Relaxed crystal structures

Y2SbTe (P4/mmm), relaxed in r2SCAN:
{"group": "P4/mmm", "cell": {"a": 4.373, "c": 6.18}, "sites": [["Y", "1a", 0, 0, 0], ["Y", "1d", 0.5, 0.5, 0.5], ["Sb", "1b", 0, 0, 0.5], ["Te", "1c", 0.5, 0.5, 0]]}

Y2ON (P4/mmm), relaxed in r2SCAN:
{"group": "P4/mmm", "cell": {"a": 3.426, "c": 4.829}, "sites": [["Y", "1a", 0, 0, 0], ["Y", "1d", 0.5, 0.5, 0.5], ["N", "1b", 0, 0, 0.5], ["O", "1c", 0.5, 0.5, 0]]}

La2ON (I41/amd), relaxed in r2SCAN:
{"group": "I4_1/amd", "origin": 1, "cell": {"a": 5.224, "c": 10.43}, "sites": [["La", "8e", 0, 0, 0.2466], ["N", "4a", 0, 0, 0], ["O", "4b", 0, 0, 0.5]]}

La2NS (R-3m), relaxed in r2SCAN:
{"group": "R-3m", "cell": {"a": 3.889, "c": 20.011}, "sites": [["La", "6c", 0, 0, 0.2624], ["N", "3a", 0, 0, 0], ["S", "3b", 0, 0, 0.5]]}

La2NSe (R-3m), relaxed in r2SCAN:
{"group": "R-3m", "cell": {"a": 3.929, "c": 20.698}, "sites": [["La", "6c", 0, 0, 0.2655], ["N", "3a", 0, 0, 0], ["Se", "3b", 0, 0, 0.5]]}
